Relaxed surfaces of YZrRu2 (P4/mmm)

Miller indices refer to the conventional cell with roughly a = 3.3 Å, c = 6.8 Å. A slab's termination, or an adsorbate's site, needn't be the most stable one. Unless it was free, the lattice is the bulk crystal's, which may come from another functional.

A (001) slab (8 Ru, 4 Y and 4 Zr atoms), relaxed in r2SCAN:
16
Lattice="4.6783 0 0 0 4.6783 0 0 0 28.7485" pbc="T T F"
Y 0 0 7.916
Ru 2.339 0 9.532
Ru 0 2.339 9.532
Zr 2.339 2.339 10.896
Zr 0 0 11.112
Ru 2.339 0 12.589
Ru 0 2.339 12.589
Y 2.339 2.339 14.317
Y 0 0 14.432
Ru 2.339 0 16.16
Ru 0 2.339 16.16
Zr 2.339 2.339 17.637
Zr 0 0 17.852
Ru 2.339 0 19.216
Ru 0 2.339 19.216
Y 2.339 2.339 20.833

A (001) slab (4 Ru, 2 Y and 2 Zr atoms), relaxed in r2SCAN with the first 4 atoms held:
8
Lattice="3.3081 0 0 0 3.3081 0 0 0 26.9349" pbc="T T F"
Ru 1.654 1.654 10.747
Y 0 0 12.561
Ru 1.654 1.654 14.374
Zr 0 0 15.923
Ru 1.654 1.654 7.821
Zr 0 0 9.136
Ru 1.654 1.654 17.575
Y 0 0 19.222

A (110) slab (14 Ru, 7 Y and 7 Zr atoms), relaxed in r2SCAN:
28
Lattice="4.6783 0 0 0 6.7243 0 0 0 29.3349" pbc="T T F"
Y 2.339 0 7.411
Ru 0 1.884 7.8
Zr 2.339 3.362 7.815
Ru 0 4.84 7.8
Y 0 0 9.92
Ru 2.339 1.784 9.965
Zr 0 3.362 10.039
Ru 2.339 4.94 9.965
Y 2.339 0 12.309
Ru 0 1.801 12.335
Zr 2.339 3.362 12.346
Ru 0 4.924 12.335
Y 0 0 14.667
Ru 2.339 1.806 14.667
Zr 0 3.362 14.667
Ru 2.339 4.918 14.667
Y 2.339 0 17.026
Ru 0 1.801 17
Zr 2.339 3.362 16.989
Ru 0 4.924 17
Zr 0 3.362 19.296
Y 0 0 19.415
Ru 2.339 1.784 19.37
Ru 2.339 4.94 19.37
Ru 0 1.884 21.535
Zr 2.339 3.362 21.52
Ru 0 4.84 21.535
Y 2.339 0 21.924

A (102) slab (14 Ru, 7 Y and 7 Zr atoms), relaxed in r2SCAN:
28
Lattice="3.3081 0 0 0 9.4334 0 0 0 29.6341" pbc="T T F"
Y 0 4.863 7.684
Zr 0 0.071 7.814
Ru 1.654 2.138 7.806
Ru 1.654 7.255 7.979
Ru 1.654 0.039 10.052
Y 0 2.497 10.088
Ru 1.654 4.929 10.143
Zr 0 7.187 10.114
Ru 1.654 7.123 12.381
Y 0 0.16 12.461
Zr 0 4.867 12.457
Ru 1.654 2.613 12.554
Ru 1.654 4.813 14.718
Zr 0 2.55 14.817
Y 0 7.266 14.817
Ru 1.654 0.286 14.916
Ru 1.654 2.486 17.08
Zr 0 0.232 17.177
Y 0 4.939 17.173
Ru 1.654 7.41 17.254
Ru 1.654 0.17 19.492
Y 0 2.603 19.546
Zr 0 7.346 19.521
Ru 1.654 5.06 19.582
Ru 1.654 7.277 21.656
Ru 1.654 2.962 21.828
Zr 0 5.028 21.821
Y 0 0.237 21.95

A (103) slab (28 Ru, 14 Y and 14 Zr atoms), relaxed in r2SCAN:
56
Lattice="6.6161 0 0 0 11.9877 0 0 0 28.2891" pbc="T T F"
Y 0 0.23 7.811
Ru 1.66 2.484 8.46
Ru 4.956 2.484 8.46
Zr 0 4.594 8.668
Zr 3.308 4.645 8.701
Ru 1.669 6.648 9.075
Ru 4.947 6.648 9.075
Y 3.308 9.426 9.27
Y 0 9.131 9.491
Ru 1.596 11.595 10.024
Ru 5.02 11.595 10.024
Zr 3.308 1.828 10.42
Zr 0 1.924 10.537
Ru 1.652 4.148 10.888
Ru 4.964 4.148 10.888
Y 0 6.493 11.418
Y 3.308 6.584 11.365
Ru 1.662 8.915 11.862
Ru 4.954 8.915 11.862
Zr 0 11.109 12.238
Zr 3.308 11.095 12.231
Ru 1.664 1.364 12.644
Ru 4.952 1.364 12.644
Y 3.308 3.794 13.225
Y 0 3.785 13.289
Ru 1.656 6.183 13.828
Ru 4.96 6.183 13.828
Zr 0 8.397 14.143
Zr 3.308 8.396 14.147
Ru 1.652 10.61 14.461
Ru 4.965 10.61 14.461
Y 3.308 1.02 15
Y 0 1.011 15.064
Ru 1.644 3.441 15.645
Ru 4.972 3.441 15.645
Zr 0 5.697 16.058
Zr 3.308 5.684 16.051
Ru 1.646 7.878 16.427
Ru 4.97 7.878 16.427
Y 0 10.209 16.924
Y 3.308 10.299 16.871
Ru 1.656 0.657 17.401
Ru 4.96 0.657 17.401
Zr 3.308 2.881 17.752
Zr 0 2.977 17.869
Ru 1.712 5.198 18.266
Ru 4.904 5.198 18.266
Y 3.308 7.662 18.799
Y 0 7.367 19.019
Ru 1.639 10.145 19.214
Ru 4.977 10.145 19.214
Zr 0 0.16 19.589
Zr 3.308 0.211 19.621
Ru 1.648 2.321 19.829
Ru 4.968 2.321 19.829
Y 3.308 4.575 20.478

A (112) slab (14 Ru, 7 Y and 7 Zr atoms), relaxed in r2SCAN:
28
Lattice="4.6783 0 0 0 8.1916 0 0 0 28.5896" pbc="T T F"
Ru 0 0.231 8.032
Y 0 5.622 8.402
Zr 2.339 1.366 8.695
Ru 0 2.698 9.476
Ru 2.339 7.008 9.561
Y 2.339 4.226 10.384
Zr 0 0.067 10.541
Ru 2.339 1.378 11.361
Ru 0 5.661 11.417
Y 0 2.881 12.357
Zr 2.339 6.915 12.387
Ru 0 0.01 13.296
Ru 2.339 4.344 13.377
Y 2.339 1.512 14.295
Zr 0 5.608 14.295
Ru 2.339 6.871 15.212
Ru 0 3.014 15.294
Y 0 0.143 16.232
Zr 2.339 4.301 16.203
Ru 2.339 1.646 17.229
Ru 0 5.555 17.173
Zr 0 2.957 18.048
Y 2.339 6.99 18.206
Ru 2.339 4.208 19.028
Ru 0 0.326 19.114
Zr 2.339 1.658 19.894
Y 0 5.593 20.187
Ru 0 2.793 20.558

A (212) slab (16 Ru, 8 Y and 8 Zr atoms), relaxed in r2SCAN:
32
Lattice="7.397 0 0 1.4794 7.3465 0 0 0 24.8856" pbc="T T F"
Y 6.068 1.724 7.676
Ru 0.845 4.002 7.916
Zr 2.933 5.48 7.897
Ru 5.183 7.059 8.052
Y 2.888 2.284 8.841
Ru 5.121 4.255 8.989
Zr 7.345 6.035 9.105
Ru 0.703 0.371 9.156
Ru 5.188 1.059 10.409
Y 7.424 2.989 10.426
Ru 2.247 4.906 10.386
Zr 4.457 6.66 10.483
Y 4.414 3.541 11.69
Ru 6.666 5.537 11.742
Ru 2.233 1.632 11.775
Zr 1.467 7.241 11.76
Zr 4.45 0.505 13.126
Ru 6.649 2.209 13.144
Ru 3.684 6.114 13.111
Y 1.504 4.204 13.196
Zr 1.461 1.086 14.402
Ru 3.671 2.84 14.5
Y 5.89 4.756 14.459
Ru 8.126 6.687 14.476
Ru 3.735 0.028 15.729
Zr 5.969 1.711 15.78
Ru 0.797 3.491 15.897
Y 3.029 5.462 16.044
Ru 0.735 0.687 16.834
Zr 2.985 2.265 16.988
Ru 5.072 3.744 16.97
Y 7.247 6.021 17.21

A (111) slab (28 Ru, 14 Y and 14 Zr atoms), relaxed in r2SCAN:
56
Lattice="4.6783 0 0 0 14.239 0 0 0 30.765" pbc="T T F"
Y 0 14.161 7.658
Ru 2.339 1.633 8.43
Ru 0 9.192 8.521
Zr 0 3.077 8.876
Zr 2.339 10.315 8.933
Ru 2.339 4.477 9.344
Ru 0 11.836 9.377
Y 0 6.461 9.552
Y 2.339 13.466 9.896
Ru 0 0.895 10.434
Ru 2.339 8.078 10.405
Zr 2.339 2.38 11.001
Zr 0 9.523 11.042
Ru 0 3.888 11.424
Ru 2.339 10.994 11.527
Y 2.339 5.615 11.929
Y 0 12.704 12.128
Ru 0 7.275 12.583
Ru 2.339 0.153 12.7
Zr 0 1.642 13.19
Zr 2.339 8.73 13.189
Ru 2.339 3.121 13.666
Ru 0 10.207 13.746
Y 0 4.845 14.204
Y 2.339 11.913 14.34
Ru 2.339 6.529 14.826
Ru 0 13.631 14.906
Zr 2.339 0.87 15.383
Zr 0 7.989 15.383
Ru 0 2.348 15.859
Ru 2.339 9.45 15.939
Y 2.339 4.066 16.425
Y 0 11.134 16.561
Ru 0 5.772 17.019
Ru 2.339 12.858 17.099
Zr 0 0.098 17.575
Zr 2.339 7.249 17.576
Ru 2.339 1.586 18.065
Ru 0 8.704 18.182
Y 0 3.275 18.637
Y 2.339 10.363 18.836
Ru 2.339 4.984 19.238
Ru 0 12.091 19.341
Zr 0 6.456 19.723
Zr 2.339 13.598 19.764
Ru 0 0.845 20.332
Ru 2.339 7.9 20.36
Y 2.339 2.513 20.869
Y 0 9.518 21.213
Ru 0 4.143 21.388
Ru 2.339 11.502 21.421
Zr 2.339 5.664 21.832
Zr 0 12.901 21.889
Ru 0 6.787 22.244
Ru 2.339 0.106 22.335
Y 0 1.818 23.107

A (210) slab (14 Ru, 7 Y and 7 Zr atoms), relaxed in r2SCAN:
28
Lattice="6.7243 0 0 0 7.397 0 0 0 25.6559" pbc="T T F"
Ru 4.785 6.868 8.008
Y 6.606 1.689 8.273
Zr 3.356 1.446 8.581
Ru 4.835 3.589 9.223
Ru 1.877 3.54 9.264
Y 0.008 5.88 9.652
Zr 3.383 5.897 9.912
Ru 1.778 0.709 10.586
Ru 4.944 0.75 10.624
Y 0 2.966 11.35
Zr 3.358 2.941 11.405
Ru 4.938 5.198 12.04
Ru 1.785 5.194 12.067
Y 0 0 12.828
Zr 3.362 0 12.828
Ru 1.787 2.199 13.616
Ru 4.939 2.204 13.588
Y 0 4.431 14.306
Zr 3.367 4.456 14.251
Ru 1.781 6.647 15.032
Ru 4.946 6.688 15.07
Zr 3.342 1.5 15.744
Y 6.716 1.517 16.004
Ru 1.89 3.808 16.433
Ru 4.847 3.857 16.392
Zr 3.368 5.951 17.075
Y 0.119 5.708 17.383
Ru 1.939 0.529 17.647

A (114) slab (16 Ru, 8 Y and 8 Zr atoms), relaxed in r2SCAN:
32
Lattice="4.6783 0 0 0 11.5222 0 0 0 25.071" pbc="T T F"
Y 0 4.113 7.723
Zr 0 9.728 7.916
Ru 0 0.67 7.972
Ru 0 6.974 8.096
Y 2.339 1.935 9.043
Zr 2.339 7.716 9.114
Ru 2.339 10.492 9.06
Ru 2.339 4.913 9.179
Ru 0 8.718 10.411
Ru 0 3.094 10.489
Zr 0 5.884 10.495
Y 0 0.147 10.588
Ru 2.339 6.786 11.703
Zr 2.339 3.946 11.783
Y 2.339 9.74 11.84
Ru 2.339 1.234 11.972
Ru 0 4.84 13.099
Y 0 7.857 13.231
Zr 0 2.128 13.288
Ru 0 10.811 13.368
Y 2.339 5.927 14.483
Zr 2.339 0.19 14.576
Ru 2.339 2.981 14.582
Ru 2.339 8.879 14.66
Ru 0 1.161 15.892
Y 0 4.139 16.028
Ru 0 7.104 16.011
Zr 0 9.881 15.957
Ru 2.339 10.622 16.975
Ru 2.339 5.404 17.099
Zr 2.339 7.869 17.155
Y 2.339 1.961 17.348

A (211) slab (32 Ru, 16 Y and 16 Zr atoms), relaxed in r2SCAN:
64
Lattice="7.4939 0 0 -1.6528 13.5921 0 0 0 26.8588" pbc="T T F"
Zr 4.487 1.079 7.946
Y 1.246 2.486 8.226
Ru 0.308 5.284 8.322
Y 4.349 9.231 8.313
Ru 3.335 11.999 8.375
Ru 0.848 13.492 8.817
Ru 5.454 6.64 8.92
Zr 5.918 3.906 9.202
Zr 1.346 10.622 9.204
Ru 6.522 1.223 9.524
Y 2.884 5.297 9.527
Ru 2.038 8.115 9.583
Y 5.808 12.051 9.63
Ru 3.747 2.395 10.061
Ru -0.798 9.24 10.149
Zr -0.073 6.536 10.567
Zr 2.81 13.209 10.699
Ru 0.572 3.758 10.862
Ru 3.506 10.544 10.938
Y 1.447 0.972 11.274
Y 4.378 7.768 11.281
Ru 5.245 4.984 11.566
Ru 0.672 11.757 11.615
Zr 5.928 2.278 12.008
Zr 1.366 9.088 12.016
Ru 2.053 6.358 12.33
Ru 4.964 13.149 12.388
Y 2.914 3.614 12.609
Y 5.835 10.4 12.659
Ru 3.803 0.777 13.084
Ru -0.754 7.58 13.061
Zr -0.09 4.895 13.36
Zr 2.818 11.645 13.499
Ru 0.577 2.171 13.775
Ru 3.482 8.96 13.798
Y 4.387 6.14 14.2
Y -0.186 12.926 14.249
Ru 5.258 3.391 14.471
Ru 0.675 10.183 14.529
Zr 1.362 7.452 14.843
Zr 5.947 0.67 14.851
Ru 2.056 4.784 15.243
Ru 4.977 11.556 15.293
Y 2.934 1.976 15.585
Y 5.844 8.772 15.578
Ru 6.716 5.996 15.921
Ru 2.156 12.783 15.997
Zr -0.082 3.331 16.16
Zr 2.801 10.005 16.292
Ru 3.526 7.3 16.71
Ru 0.634 0.553 16.798
Y 4.414 4.489 17.229
Ru 5.353 1.725 17.335
Ru 0.69 8.425 17.276
Y -0.156 11.243 17.332
Zr 1.382 5.918 17.655
Zr 4.304 12.634 17.657
Ru 4.768 9.9 17.939
Ru 1.88 3.048 18.042
Ru 6.886 4.541 18.484
Y 5.873 7.309 18.545
Ru 2.42 11.256 18.537
Y 3.134 0.462 18.633
Zr -0.106 1.87 18.913

A (113) slab (28 Ru, 14 Y and 14 Zr atoms), relaxed in r2SCAN:
56
Lattice="9.3566 0 0 2.3391 9.7191 0 0 0 26.6286" pbc="T T F"
Zr 9.366 2.372 7.958
Y 7.057 6.529 8.364
Y 2.293 6.557 8.39
Ru 2.336 9.461 8.413
Ru 7.027 9.179 8.463
Ru 2.145 3.275 8.916
Ru 7.217 3.27 8.925
Zr 2.373 0.583 9.323
Zr 6.985 0.616 9.338
Ru 4.681 7.552 9.738
Ru 9.359 7.621 9.767
Y 4.677 4.593 9.949
Y 9.354 4.756 10.094
Ru 4.68 1.694 10.419
Ru 9.356 1.766 10.51
Zr 2.345 8.684 10.913
Zr 7.013 8.64 10.951
Ru 2.357 5.931 11.29
Ru 6.998 5.925 11.331
Y 2.345 2.979 11.682
Y 7.012 3 11.709
Ru 2.338 0.014 12.01
Ru 7.019 0.029 12.032
Zr 4.675 6.933 12.459
Zr 9.36 6.985 12.528
Ru 4.673 4.241 12.93
Ru 9.359 4.247 12.991
Y 4.678 1.274 13.314
Y 9.357 1.274 13.314
Ru 2.337 8.021 13.638
Ru 7.022 8.027 13.698
Zr 2.336 5.283 14.101
Zr 7.021 5.335 14.17
Ru 2.338 2.52 14.597
Ru 7.018 2.535 14.618
Y 4.684 9.268 14.919
Y 9.351 9.289 14.947
Ru 4.698 6.343 15.298
Ru 9.339 6.337 15.338
Zr 4.682 3.628 15.678
Zr 9.351 3.584 15.715
Ru 9.357 0.783 16.118
Ru 4.676 0.855 16.21
Y 2.342 7.512 16.535
Y 7.018 7.675 16.68
Ru 2.336 4.647 16.862
Ru 7.015 4.716 16.89
Zr 2.371 1.933 17.291
Zr 6.984 1.966 17.305
Ru 4.479 8.998 17.704
Ru 9.551 8.993 17.713
Ru 9.36 2.807 18.216
Ru 4.668 3.089 18.165
Y 9.403 5.711 18.238
Y 4.639 5.739 18.264
Zr 9.347 0.176 18.67
